Relaxed structures from a DFT study of the aqueous equilibrium [NbO(C3H2O4)(OH)(H2O)2] ⇌ [NbO(C3H2O4)(OH)2(H2O)]⁻ + H⁺; ligand, in any protonation state: malonate

They can include metastable forms and fragments. Learned potentials proposed many of the starting structures.

A dissolved species (3 C, 9 H, 1 Nb and 9 O atoms, singlet), relaxed in B3LYP-D4 in a continuum of water:
22
pbc="F F F"
Nb 0.846 0.737 1.768
O -0.753 0.714 0.401
C -1.533 -0.126 -0.186
O -1.897 -1.2 0.32
C -1.972 0.259 -1.584
C -0.852 0.103 -2.588
O -1.237 0.43 -3.815
O 0.277 -0.287 -2.337
H -2.817 -0.362 -1.914
H -2.297 1.312 -1.604
O -0.216 -1.158 2.325
O 2.307 -0.107 2.725
O 0.093 1.721 2.976
O 1.787 2.101 0.764
O 1.702 -0.688 0.019
H -0.497 0.307 -4.442
H 0.343 -1.945 2.421
H -0.932 -1.373 1.656
H 2.37 -0.041 3.691
H 2.344 1.848 0.01
H 1.729 -1.636 0.222
H 1.206 -0.608 -0.828

A dissolved species (3 C, 7 H, 1 Nb and 8 O atoms, singlet), relaxed in B3LYP-D4 in a continuum of water:
19
pbc="F F F"
Nb 0.936 0.465 0.5
O -0.194 -0.937 1.389
C -0.979 -1.929 1.043
O -1.652 -2.532 1.869
C -0.982 -2.33 -0.421
C -0.883 -1.21 -1.445
O -0.064 -0.234 -1.176
O -1.518 -1.267 -2.496
H -0.08 -2.954 -0.566
H -1.858 -2.953 -0.629
O -0.938 1.906 0.337
O 1.109 1.561 2.079
O 2.459 -0.328 0.39
O 1.671 2.012 -0.868
H -0.917 2.798 0.718
H 1.935 1.568 2.589
H 2.36 1.786 -1.516
H -1.448 1.969 -0.487
H 1.043 2.61 -1.309

A dissolved species (3 C, 9 H, 1 Nb and 9 O atoms, singlet), relaxed in B3LYP-D4 in a continuum of water:
22
pbc="F F F"
Nb 0.826 0.5 1.843
O -0.737 0.677 0.465
C -1.529 -0.066 -0.231
O -1.959 -1.163 0.154
C -1.893 0.479 -1.596
C -0.726 0.414 -2.555
O -1.008 0.979 -3.722
O 0.353 -0.107 -2.322
H -2.725 -0.091 -2.034
H -2.21 1.53 -1.512
O -0.369 -1.377 2.234
O 2.19 -0.453 2.838
O 0.115 1.427 3.12
O 1.894 1.815 0.903
O 1.628 -0.868 0.024
H -0.242 0.902 -4.324
H 0.133 -2.204 2.316
H -1.059 -1.508 1.523
H 2.723 -1.141 2.408
H 1.863 2.75 1.158
H 1.549 -1.827 0.142
H 1.184 -0.666 -0.832

A dissolved species (3 C, 7 H, 1 Nb and 8 O atoms, singlet), relaxed in B3LYP-D4 in a continuum of water:
19
pbc="F F F"
Nb 1.008 0.297 0.86
O -0.355 -1.219 0.645
C -1.522 -1.397 0.085
O -2.203 -2.391 0.314
C -1.989 -0.336 -0.895
C -1.706 1.099 -0.496
O -0.543 1.337 0.053
O -2.516 1.993 -0.708
H -1.432 -0.513 -1.834
H -3.057 -0.463 -1.106
O 2.256 -1.066 1.258
O 2.198 1.685 0.368
O 0.597 0.807 2.632
O 1.335 -0.234 -1.362
H 0.076 1.582 2.904
H 2.274 -2.02 1.079
H 2.259 -0.237 -1.661
H 2.37 2.148 -0.468
H 0.951 -1.073 -1.667

A dissolved species (3 C, 5 H, 1 Nb and 7 O atoms, singlet), relaxed in B3LYP-D4 in a continuum of water:
16
pbc="F F F"
Nb -1.2 0.281 0.256
O -0.502 -0.659 -1.356
C 0.662 -1.001 -1.868
O 0.75 -1.826 -2.764
C 1.878 -0.276 -1.326
C 1.91 0.016 0.165
O 0.776 0.341 0.739
O 2.963 -0.01 0.789
H 2.788 -0.814 -1.616
H 1.895 0.709 -1.83
O -1.89 1.682 -0.456
O -2.535 -0.988 0.741
O -1.217 1.175 2.26
H -3.489 -0.82 0.654
H -2.072 1.45 2.638
H -0.717 0.74 2.973

A dissolved species (3 C, 9 H, 1 Nb and 9 O atoms, singlet), relaxed in B3LYP-D4 in a continuum of water:
22
pbc="F F F"
Nb 0.254 0.686 -1.457
O 0.05 -2.178 1.419
C -1.175 -2.354 1.693
O -1.666 -3.418 2.128
C -2.168 -1.181 1.495
C -1.494 0.078 1.036
O -1.231 0.136 -0.253
O -1.164 0.984 1.803
H -2.679 -1.002 2.451
H -2.914 -1.5 0.752
O -0.529 1.798 -2.507
O 0.43 -0.883 -2.523
O 0.545 2.218 0.175
O 2.217 1.439 -1.967
O 1.553 -0.529 0.057
H 0.16 -0.925 -3.456
H -0.037 1.962 0.944
H 1.445 2.327 0.525
H 3.005 1.124 -1.488
H 2.332 2.393 -2.122
H 0.975 -1.147 0.607
H 2.092 -0.029 0.69

A dissolved species (3 C, 9 H, 1 Nb and 9 O atoms, singlet), relaxed in B3LYP-D4 in a continuum of water:
22
pbc="F F F"
Nb -1.583 -0.383 -1.24
O 0.343 -0.067 2.538
C 1.017 0.95 2.503
O 1.419 1.488 3.649
C 1.442 1.666 1.238
C 1.105 0.857 0
O -0.145 0.842 -0.317
O 1.991 0.246 -0.613
H 0.911 2.632 1.216
H 2.521 1.871 1.291
O -1.192 -1.399 0.721
O -2.985 0.487 -0.717
O 0.436 -1.597 -1.779
O -2.308 -2.114 -1.737
O -1.328 0.451 -2.968
H -3.252 -2.295 -1.603
H 1.192 -1.008 -1.527
H -0.581 0.178 -3.525
H 0.56 -1.823 -2.714
H -0.927 -2.332 0.698
H -0.599 -0.939 1.369
H 1.962 2.286 3.517

A dissolved species (3 C, 7 H, 1 Nb and 8 O atoms, singlet), relaxed in B3LYP-D4 in a continuum of water:
19
pbc="F F F"
Nb -0.988 -0.367 1.147
O -0.488 0.999 -0.575
C 0.592 1.427 -0.994
O 0.647 2.214 -2.039
C 1.918 1.135 -0.367
C 2.064 -0.265 0.224
O 1.022 -0.779 0.794
O 3.154 -0.831 0.179
H 2.732 1.347 -1.069
H 2.014 1.841 0.48
O -1.061 -1.937 -0.679
O -2.801 -0.135 0.488
O -0.831 0.902 2.31
O -1.187 -1.897 2.311
H -0.251 2.399 -2.382
H -0.218 -2.165 -1.102
H -1.678 -1.746 -1.404
H -3.324 0.637 0.755
H -1.316 -2.778 1.924

A dissolved species (3 C, 9 H, 1 Nb and 9 O atoms, singlet), relaxed in B3LYP-D4 in a continuum of water:
22
pbc="F F F"
Nb 0.627 0.101 0.478
O -1.101 1.272 0.741
C -2.376 1.018 0.725
O -3.214 1.876 1.007
C -2.799 -0.392 0.357
C -2.036 -0.955 -0.824
O -0.747 -0.771 -0.82
O -2.604 -1.567 -1.727
H -3.878 -0.436 0.177
H -2.559 -1.033 1.224
O 1.29 1.827 1.181
O 1.203 1.028 -1.61
O 0.394 -0.879 1.877
O 2.9 0.007 0.715
O 1.581 -1.694 -0.6
H 0.591 2.477 1.351
H 2.006 1.57 -1.67
H 1.205 0.453 -2.392
H 3.23 0.89 0.958
H 3.42 -0.283 -0.054
H 1.998 -2.354 -0.02
H 0.869 -2.156 -1.077

A dissolved species with 12 outer waters (3 C, 33 H, 1 Nb and 21 O atoms, singlet), relaxed in B3LYP-D4 in a continuum of water:
58
pbc="F F F"
Nb -0.865 0.882 0.952
O -2.165 0.902 -0.697
C -2.831 0.083 -1.442
O -3.322 -0.976 -1.027
C -2.932 0.483 -2.902
C -1.627 0.194 -3.615
O -1.515 0.784 -4.781
O -0.762 -0.546 -3.153
H -3.722 -0.095 -3.405
H -3.168 1.552 -2.998
O -1.971 -1.023 1.29
O 0.423 0.175 2.199
O -1.881 1.797 2.038
O 0.235 2.283 0.168
O 0.231 -0.473 -0.605
H -0.589 0.625 -5.186
H -1.457 -1.847 1.534
H -2.562 -1.229 0.521
H 1.293 -0.189 1.883
H 0.212 3.213 0.536
H 0.632 -1.347 -0.374
H -0.154 -0.561 -1.504
O -0.525 -3.122 2.065
H -0.99 -3.966 2.274
H -0.146 -2.775 2.913
O 2.085 0.847 -3.212
H 1.418 1.546 -2.984
H 1.689 0.032 -2.867
O -1.857 -5.48 2.538
H -2.545 -5.399 3.218
H -1.277 -6.187 2.865
O 1.379 -2.783 0.2
H 0.703 -3.063 0.873
H 1.498 -3.527 -0.407
O 0.499 -1.752 4.19
H 1.48 -1.833 4.187
H 0.347 -0.964 3.621
O 2.848 -0.723 1.329
H 2.514 -1.498 0.829
H 2.965 0.007 0.671
O -1.86 4.375 2.945
H -2.695 4.811 2.716
H -1.977 3.434 2.673
O 0.228 2.713 -2.536
H 0.194 2.583 -1.556
H 0.544 3.62 -2.656
O 0.899 0.571 -5.725
H 1.438 0.638 -4.899
H 1.115 -0.296 -6.102
O 2.884 1.456 -0.367
H 2.834 1.217 -1.312
H 1.976 1.777 -0.162
O 0.14 4.783 1.121
H 0.949 5.012 1.603
H -0.569 4.737 1.811
O 3.289 -1.671 3.903
H 3.766 -2.51 3.813
H 3.257 -1.3 2.993

A dissolved species with 12 outer waters (3 C, 33 H, 1 Nb and 21 O atoms, singlet), relaxed in B3LYP-D4 in a continuum of water:
58
pbc="F F F"
Nb -0.318 -0.36 0.739
O -1.973 -0.227 -0.489
C -2.915 -0.979 -0.97
O -3.474 -1.866 -0.319
C -3.31 -0.67 -2.4
C -2.136 -0.564 -3.353
O -2.36 0.236 -4.363
O -1.091 -1.202 -3.216
H -3.978 -1.457 -2.781
H -3.873 0.276 -2.412
O -1.547 -2.024 1.598
O 1.177 -1.236 1.61
O -0.811 0.742 2.019
O 0.701 0.82 -0.396
O -0.027 -2.063 -0.809
H -1.585 0.259 -5.041
H -1.684 -2.032 2.592
H -2.418 -2.103 1.143
H 1.739 -1.857 1.092
H 1.14 1.624 -0.008
H 0.879 -2.456 -0.824
H -0.328 -1.881 -1.726
O 2.515 -2.771 -0.304
H 2.86 -3.676 -0.293
H 3.024 -2.281 -1.004
O 3.643 -1.27 -2.251
H 3.963 -1.775 -3.014
H 2.844 -0.783 -2.577
O 2.012 0.803 5.189
H 2.189 1.674 5.575
H 2.349 0.86 4.257
O -0.481 0.374 -6.112
H -0.815 0.768 -6.933
H 0.22 0.997 -5.778
O 1.403 0.169 -2.921
H 1.161 0.468 -2.006
H 0.63 -0.359 -3.202
O 2.87 0.767 2.595
H 2.613 1.542 2.051
H 2.311 0.035 2.25
O -3.59 0.878 2.612
H -3.623 0.967 3.576
H -2.634 0.836 2.407
O -0.321 3.424 2.43
H -0.589 2.479 2.356
H -0.13 3.554 3.371
O -1.79 -2.022 4.234
H -1.275 -2.75 4.613
H -1.334 -1.191 4.533
O 1.876 2.844 0.947
H 2.323 3.599 0.535
H 1.132 3.215 1.488
O 1.44 1.923 -4.993
H 1.099 2.79 -4.724
H 1.473 1.385 -4.161
O -0.697 0.407 4.768
H 0.258 0.518 4.991
H -0.74 0.619 3.811

A dissolved species with 12 outer waters (3 C, 31 H, 1 Nb and 20 O atoms, singlet), relaxed in B3LYP-D4 in a continuum of water:
55
pbc="F F F"
Nb -0.288 -0.538 0.994
O -1.588 -1.73 1.998
C -2.307 -2.797 1.798
O -3.011 -3.277 2.686
C -2.226 -3.458 0.434
C -2.048 -2.509 -0.736
O -1.082 -1.646 -0.647
O -2.779 -2.581 -1.729
H -1.33 -4.105 0.463
H -3.105 -4.094 0.285
O -2.109 0.691 0.37
O -0.177 0.779 2.342
O 1.189 -1.456 1.194
O 0.663 0.645 -0.48
H -2.072 1.677 0.48
H 0.687 1.07 2.774
H 1.348 0.239 -1.101
H -2.555 0.523 -0.506
H 0.216 1.424 -0.963
O 3.291 -0.944 2.947
H 2.568 -1.218 2.339
H 3.216 -1.539 3.709
O 2.998 -2.56 -0.555
H 3.874 -2.591 -0.142
H 2.389 -2.249 0.155
O -1.374 1.263 -3.738
H -0.847 0.419 -3.676
H -1.495 1.445 -4.682
O 2.4 -0.445 -2.096
H 2.762 -1.225 -1.596
H 3.157 0.105 -2.349
O -0.077 -1.048 -3.251
H -0.475 -1.247 -2.377
H 0.857 -0.849 -3.033
O -1.903 3.382 0.38
H -1.342 3.722 1.094
H -1.305 3.296 -0.401
O 2.172 1.568 3.26
H 2.451 1.991 2.419
H 2.647 0.703 3.26
O -0.29 2.695 -1.714
H -0.638 2.347 -2.57
H 0.534 3.215 -1.885
O 2.077 4.046 -1.638
H 2.399 3.531 -0.862
H 2.734 3.891 -2.333
O -2.917 -1.942 5.147
H -3.379 -2.528 5.764
H -2.948 -2.416 4.284
O -3.313 0.247 -2.007
H -3.18 -0.717 -2.107
H -2.72 0.651 -2.68
O 2.691 2.409 0.583
H 2.019 1.751 0.308
H 3.54 1.983 0.387

A dissolved species with 12 outer waters (3 C, 31 H, 1 Nb and 20 O atoms, singlet), relaxed in B3LYP-D4 in a continuum of water:
55
pbc="F F F"
Nb -0.571 -0.182 0.951
O -1.386 -1.451 2.305
C -2.1 -2.547 2.3
O -2.536 -3.038 3.336
C -2.331 -3.224 0.959
C -2.566 -2.311 -0.232
O -1.834 -1.25 -0.316
O -3.397 -2.612 -1.096
H -1.402 -3.781 0.735
H -3.146 -3.95 1.048
O -2.555 0.993 1.075
O -0.015 1.084 2.264
O 0.916 -1.049 0.625
O -0.269 1.093 -0.735
H -2.442 1.905 1.417
H 0.907 1.045 2.688
H 0.693 1.371 -0.949
H -3.082 1.085 0.229
H -0.827 1.928 -0.826
O 3.448 -0.271 -0.216
H 3.673 -0.877 -0.964
H 2.605 -0.623 0.146
O -3.811 1.49 -1.227
H -3.649 0.787 -1.905
H -3.161 2.195 -1.409
O -1.446 3.417 1.843
H -1.612 4.011 2.589
H -0.784 2.756 2.148
O 2.282 -1.922 2.959
H 1.837 -1.772 2.1
H 3.144 -2.303 2.732
O -1.644 3.33 -0.902
H -1.187 4.028 -1.396
H -1.594 3.587 0.048
O -0.578 -0.386 -3.148
H -0.162 0.109 -3.87
H -0.497 0.19 -2.358
O 4.372 1.54 1.646
H 4.149 0.908 0.924
H 4.269 2.418 1.248
O 0.997 -2.388 -1.931
H 0.465 -1.748 -2.454
H 0.956 -2.029 -1.022
O 2.336 0.837 3.384
H 2.407 -0.145 3.341
H 3.056 1.159 2.79
O 2.129 1.831 -1.291
H 2.706 1.091 -0.963
H 2.256 1.852 -2.252
O -3.387 -0.568 -3.023
H -3.45 -1.319 -2.388
H -2.422 -0.497 -3.193
O 3.686 -2.026 -2.315
H 2.707 -2.182 -2.286
H 3.849 -1.591 -3.165

A dissolved species (3 C, 6 H, 1 Nb and 8 O atoms, charge -1, singlet), relaxed in B3LYP-D4 in a continuum of water:
18
pbc="F F F"
Nb -0.182 0.648 1.294
O 1.373 -0.189 0.154
C 1.7 -0.234 -1.099
O 2.654 -0.901 -1.508
C 0.885 0.61 -2.065
C -0.619 0.6 -1.845
O -1.043 0.685 -0.623
O -1.389 0.549 -2.808
H 1.212 1.655 -1.913
H 1.116 0.329 -3.098
O -0.94 -1.7 1.056
O -1.993 0.846 1.999
O 0.372 2.29 1.408
O 0.697 -0.118 2.862
H -1.651 -1.806 0.404
H -2.616 0.103 1.992
H 0.657 -1.071 3.036
H -0.234 -2.293 0.754

A dissolved species (3 C, 4 H, 1 Nb and 7 O atoms, charge -1, singlet), relaxed in B3LYP-D4 in a continuum of water:
15
pbc="F F F"
Nb 0.436 -0.427 -1.413
O -1.659 2.303 1.106
C -0.869 1.407 0.806
O -0.717 0.999 -0.419
C 0.004 0.762 1.87
C 0.232 -0.731 1.721
O 0.465 -1.181 0.522
O 0.229 -1.468 2.707
H -0.389 0.988 2.867
H 0.999 1.237 1.779
O 0.829 -2.225 -2.012
O 1.93 0.423 -1.623
O -0.711 -0.006 -2.935
H 0.234 -2.976 -1.854
H -1.016 0.895 -3.12

A dissolved species (3 C, 6 H, 1 Nb and 8 O atoms, charge -1, singlet), relaxed in B3LYP-D4 in a continuum of water:
18
pbc="F F F"
Nb -0.184 0.457 1.239
O 1.424 -0.157 0.025
C 1.745 -0.043 -1.225
O 2.781 -0.529 -1.688
C 0.807 0.756 -2.116
C -0.676 0.502 -1.894
O -1.092 0.453 -0.668
O -1.44 0.383 -2.857
H 0.98 1.82 -1.871
H 1.064 0.601 -3.169
O -0.747 -1.912 0.911
O -1.996 0.542 1.972
O 0.257 2.125 1.399
O 0.742 -0.396 2.736
H -0.949 -2.417 1.714
H -2.577 -0.231 1.906
H 1.352 0.128 3.278
H -1.489 -2.082 0.308

A dissolved species (3 C, 4 H, 1 Nb and 7 O atoms, charge -1, singlet), relaxed in B3LYP-D4 in a continuum of water:
15
pbc="F F F"
Nb 0.88 -0.963 0.753
O 0.295 1.627 -2.6
C 0.004 0.974 -1.596
O 0.877 0.245 -0.968
C -1.421 0.966 -1.07
C -1.563 1.013 0.441
O -0.738 0.285 1.136
O -2.445 1.69 0.97
H -1.999 1.775 -1.53
H -1.863 0.004 -1.391
O 2.767 -1.183 0.311
O 0.09 -2.417 0.254
O 1.18 -1.047 2.661
H 3.109 -1.215 -0.595
H 0.828 -1.754 3.225

A dissolved species (3 C, 4 H, 1 Nb and 7 O atoms, charge -1, singlet), relaxed in B3LYP-D4 in a continuum of water:
15
pbc="F F F"
Nb 1.163 0.994 -0.034
O 0.24 -0.357 1.258
C -0.897 -0.988 1.301
O -1.172 -1.781 2.202
C -1.904 -0.679 0.207
C -1.325 -0.561 -1.192
O -0.203 0.087 -1.318
O -1.919 -1.035 -2.16
H -2.717 -1.412 0.221
H -2.331 0.313 0.45
O 2.668 0.877 1.195
O 2.201 1.346 -1.642
O 0.462 2.53 0.335
H 3.144 0.043 1.34
H 2.589 0.625 -2.164

A dissolved species (3 C, 6 H, 1 Nb and 8 O atoms, charge -1, singlet), relaxed in B3LYP-D4 in a continuum of water:
18
pbc="F F F"
Nb -0.16 -0.69 -1.181
O -1.437 0.331 0.201
C -1.251 0.986 1.298
O -2.159 1.605 1.868
C 0.14 0.946 1.916
C 1.307 1.125 0.957
O 1.234 0.535 -0.192
O 2.292 1.789 1.296
H 0.256 -0.062 2.355
H 0.212 1.678 2.728
O 0.3 -1.941 0.234
O 1.083 -1.562 -2.392
O -0.243 0.843 -2.366
O -1.783 -1.536 -1.736
H 0.323 1.629 -2.353
H -2.674 -1.413 -1.373
H 1.029 -1.882 0.868
H 1.53 -2.381 -2.127

A dissolved species (3 C, 6 H, 1 Nb and 8 O atoms, charge -1, singlet), relaxed in B3LYP-D4 in a continuum of water:
18
pbc="F F F"
Nb 0.184 2.248 1.063
O -0.483 0.292 0.324
C 0.042 -0.754 -0.171
O 1.267 -0.883 -0.415
C -0.924 -1.887 -0.48
C -0.354 -3.208 -0.97
O -1.073 -4.176 -1.161
O 0.947 -3.272 -1.193
H -1.539 -2.087 0.411
H -1.629 -1.528 -1.249
O 1.945 1.57 0.562
O -1.428 2.76 0.046
O 0.784 4.089 1.237
O -0.185 1.862 2.726
H 1.976 0.674 0.159
H 1.347 -2.372 -0.956
H -1.955 2.076 -0.394
H 1.078 4.595 0.463

A dissolved species (3 C, 4 H, 1 Nb and 7 O atoms, charge -1, singlet), relaxed in B3LYP-D4 in a continuum of water:
15
pbc="F F F"
Nb -0.459 -1.323 -0.628
O -0.317 0.716 -1.047
C -0.088 1.807 -0.379
O -0.051 2.912 -0.921
C 0.094 1.678 1.124
C 0.891 0.473 1.591
O 0.653 -0.663 1.001
O 1.699 0.574 2.514
H 0.525 2.599 1.532
H -0.922 1.56 1.547
O -0.435 -1.544 -2.566
O -2.102 -1.439 -0.097
O 0.278 -3.077 -0.258
H -0.997 -1.013 -3.151
H 1.231 -3.259 -0.26

A dissolved species with 12 outer waters (3 C, 30 H, 1 Nb and 20 O atoms, charge -1, singlet), relaxed in B3LYP-D4 in a continuum of water:
54
pbc="F F F"
Nb -0.883 1.009 0.641
O 0.94 0.594 -0.391
C 1.307 0.446 -1.614
O 2.426 -0.013 -1.903
C 0.37 0.893 -2.718
C -1.118 0.678 -2.505
O -1.589 0.79 -1.31
O -1.854 0.452 -3.475
H 0.505 1.988 -2.804
H 0.676 0.451 -3.673
O -1.02 -1.396 0.364
O -2.695 0.889 1.335
O -0.668 2.735 0.67
O 0.058 0.443 2.27
H -0.338 -1.824 0.93
H -3.069 -0.004 1.536
H 0.569 1.115 2.793
H -0.814 -1.735 -0.547
O -3.272 -1.741 2.004
H -2.591 -1.889 1.316
H -2.731 -1.592 2.814
O -0.717 4.02 3.161
H -1.487 3.485 3.47
H -0.67 3.779 2.211
O 1.18 -2 1.942
H 1.172 -2.531 2.751
H 0.927 -1.082 2.21
O 2.412 -2.511 -0.525
H 2.612 -1.628 -0.896
H 2.062 -2.328 0.374
O -0.084 -2.622 -1.84
H 0.818 -2.661 -1.449
H 0.059 -2.486 -2.808
O 2.968 -1.174 -4.318
H 3.704 -1.78 -4.143
H 2.807 -0.713 -3.459
O 0.497 -2.422 -4.533
H 1.399 -2.026 -4.498
H -0.034 -1.772 -5.049
O 1.419 2.392 3.569
H 1.642 2.254 4.502
H 0.684 3.061 3.552
O -1.015 -0.499 -5.875
H -0.428 0.134 -6.315
H -1.291 -0.053 -5.036
O -1.478 -1.065 4.039
H -0.937 -0.483 3.454
H -1.871 -0.468 4.693
O -2.889 2.357 3.696
H -2.85 1.814 2.872
H -2.71 1.729 4.412
O 3.018 1.716 1.285
H 2.528 1.997 2.083
H 2.343 1.276 0.734

A dissolved species with 12 outer waters (3 C, 30 H, 1 Nb and 20 O atoms, charge -1, singlet), relaxed in B3LYP-D4 in a continuum of water:
54
pbc="F F F"
Nb 0.102 0.357 0.325
O 1.62 -0.066 -1.042
C 1.752 -0.161 -2.324
O 2.821 -0.497 -2.847
C 0.564 0.196 -3.199
C -0.807 -0.168 -2.664
O -1.012 -0.032 -1.397
O -1.702 -0.537 -3.435
H 0.573 1.299 -3.287
H 0.702 -0.217 -4.204
O -0.081 -2.027 0.323
O -1.576 0.208 1.354
O 0.125 2.109 0.204
O 1.368 -0.023 1.731
H 0.141 -2.425 1.18
H -1.846 -0.673 1.658
H 1.6 0.673 2.412
H -0.996 -2.369 0.089
O 0.611 3.882 2.299
H 0.5 3.33 1.495
H -0.319 4.079 2.559
O -3.795 1.079 0.033
H -4.547 1.103 0.644
H -3.032 0.744 0.57
O 1.533 -3.607 -1.379
H 2.44 -3.219 -1.331
H 0.979 -2.992 -0.853
O -2.478 -2.939 -0.34
H -3.008 -3.202 0.428
H -3.033 -2.273 -0.827
O 4.022 -2.377 -1.148
H 3.879 -2.081 -0.218
H 3.738 -1.619 -1.704
O -2.34 3.502 0.039
H -1.457 3.078 0.008
H -2.96 2.742 -0.017
O -2.123 4.352 2.648
H -2.55 3.698 3.222
H -2.3 4.037 1.725
O -3.907 -1.095 -1.766
H -3.194 -0.879 -2.41
H -3.935 -0.314 -1.167
O 3.537 -1.671 1.495
H 2.731 -1.102 1.579
H 3.326 -2.475 1.992
O 1.588 -5.829 0.245
H 2.273 -5.65 0.905
H 1.59 -5.029 -0.338
O 1.406 3.522 -1.845
H 0.959 3.041 -1.116
H 1.642 4.379 -1.46
O 1.934 1.862 3.549
H 1.42 2.641 3.21
H 1.524 1.634 4.398
